Relaxed crystal structures

Tl2SeO3 (C2/m), relaxed in r2SCAN+rVV10:
{"group": "C2/m", "cell": {"a": 11.297, "b": 5.887, "c": 7.212, "beta": 101.94}, "sites": [["Tl", "2a", 0, 0, 0], ["Tl", "2c", 0, 0, 0.5], ["Tl", "4i", 0.1699, 0.5, 0.6592], ["Se", "4i", 0.1609, 0.5, 0.1657], ["O", "8j", 0.1428, 0.274, 0.3065], ["O", "4i", 0.3113, 0.5, 0.1731]]}

Tl2SeO3 (P63), relaxed in r2SCAN+rVV10:
{"group": "P6_3", "cell": {"a": 6.291, "c": 6.994}, "sites": [["Tl", "2a", 0, 0, 0], ["Tl", "2b", "1/3", "2/3", 0.6607], ["Se", "2b", "1/3", "2/3", 0.1685], ["O", "6c", 0.122, 0.3991, 0.2736]]}

Tl3(SeO3)F (R3m), relaxed in r2SCAN+rVV10:
{"group": "R3m", "cell": {"a": 7.858, "c": 9.074}, "sites": [["Tl", "9b", 0.4943, 0.5057, 0], ["F", "3a", 0, 0, 0.5863], ["Se", "3a", 0, 0, 0.0088], ["O", "9b", 0.8861, 0.1139, 0.9305]]}

Tl2TeO3 (P-3), relaxed in r2SCAN+rVV10:
{"group": "P-3", "cell": {"a": 6.266, "c": 7.328}, "sites": [["Tl", "1a", 0, 0, 0], ["Tl", "1b", 0, 0, 0.5], ["Tl", "2d", "1/3", "2/3", 0.6218], ["Te", "2d", "1/3", "2/3", 0.1334], ["O", "6g", 0.0928, 0.3826, 0.2507]]}

Tl2SeO3 (P321), relaxed in r2SCAN+rVV10:
{"group": "P321", "cell": {"a": 6.193, "c": 7.219}, "sites": [["Tl", "1a", 0, 0, 0], ["Tl", "1b", 0, 0, 0.5], ["Tl", "2d", "1/3", "2/3", 0.64], ["Se", "2d", "1/3", "2/3", 0.157], ["O", "6g", 0.1294, 0.3914, 0.2595]]}

Tl2SeO3 (C2), relaxed in r2SCAN+rVV10:
{"group": "C2", "cell": {"a": 10.701, "b": 6.041, "c": 7.404, "beta": 92.88}, "sites": [["Tl", "2a", 0, 0, 0], ["Tl", "2b", 0, -0.0779, 0.5], ["Tl", "4c", 0.8428, 0.446, 0.6598], ["Se", "4c", 0.8268, 0.461, 0.181], ["O", "4c", 0.9021, 0.7076, 0.1844], ["O", "4c", 0.6948, 0.5213, 0.2917], ["O", "4c", 0.9123, 0.3133, 0.3409]]}

Tl2TeO3 (C2), relaxed in optB86b-vdW:
{"group": "C2", "cell": {"a": 11.184, "b": 6.14, "c": 7.624, "beta": 93.13}, "sites": [["Tl", "2a", 0, 0, 0], ["Tl", "2b", 0, -0.0796, 0.5], ["Tl", "4c", 0.8494, 0.4374, 0.649], ["Te", "4c", 0.8226, 0.4558, 0.1677], ["O", "4c", 0.8996, 0.7282, 0.1784], ["O", "4c", 0.6856, 0.5251, 0.2915], ["O", "4c", 0.9149, 0.3086, 0.347]]}

Tl2SeO3 (Cc), relaxed in optB86b-vdW:
{"group": "Cc", "cell": {"a": 6.475, "b": 10.359, "c": 7.308, "beta": 92.65}, "sites": [["Tl", "4a", 0, -0.025, 0.015], ["Tl", "4a", 0.5191, 0.1584, 0.7798], ["Se", "4a", 0.5212, 0.1791, 0.2797], ["O", "4a", 0.741, 0.0923, 0.2318], ["O", "4a", 0.6255, 0.3031, 0.4131], ["O", "4a", 0.4055, 0.0797, 0.4358]]}
